Relaxed crystal structures

Ti4MoTe4 (I4/m), relaxed in r2SCAN:
{"group": "I4/m", "cell": {"a": 10.106, "c": 4.054}, "sites": [["Ti", "8h", 0.3311, 0.4018, 0], ["Mo", "2a", 0, 0, 0], ["Te", "8h", 0.0697, 0.2748, 0]]}

Ti4MoTe4 (I4/m), no spin, relaxed in r2SCAN:
{"group": "I4/m", "cell": {"a": 10.125, "c": 3.854}, "sites": [["Ti", "8h", 0.3246, 0.3955, 0], ["Mo", "2a", 0, 0, 0], ["Te", "8h", 0.0678, 0.2782, 0]]}

Ti2MoAu (P4/mmm), relaxed in r2SCAN:
{"group": "P4/mmm", "cell": {"a": 3.228, "c": 6.231}, "sites": [["Ti", "2g", 0, 0, 0.2314], ["Mo", "1c", 0.5, 0.5, 0], ["Au", "1d", 0.5, 0.5, 0.5]]}

Ti2MoAu (Fm-3m), relaxed in r2SCAN:
{"group": "Fm-3m", "cell": {"a": 6.349}, "sites": [["Ti", "8c", 0.25, 0.25, 0.25], ["Mo", "4a", 0, 0, 0], ["Au", "4b", 0.5, 0.5, 0.5]]}

Ti15Mo (P-6m2), relaxed in r2SCAN:
{"group": "P-6m2", "cell": {"a": 5.831, "c": 9.316}, "sites": [["Mo", "1a", 0, 0, 0], ["Ti", "3j", 0.5016, 0.4984, 0], ["Ti", "1b", 0, 0, 0.5], ["Ti", "3k", 0.4998, 0.5002, 0.5], ["Ti", "2i", "2/3", "1/3", 0.2517], ["Ti", "6n", 0.1651, 0.8349, 0.2488]]}

Ti3W2MoB4 (Amm2), relaxed in r2SCAN:
{"group": "Amm2", "cell": {"a": 3.155, "b": 8.385, "c": 8.539}, "sites": [["Ti", "2a", 0, 0, 0], ["Ti", "4e", 0.5, 0.2496, 0.076], ["W", "4d", 0, 0.1766, 0.3264], ["Mo", "2a", 0, 0, 0.6465], ["B", "2b", 0.5, 0, 0.2163], ["B", "2b", 0.5, 0, 0.4349], ["B", "4e", 0.5, 0.1095, 0.8252]]}
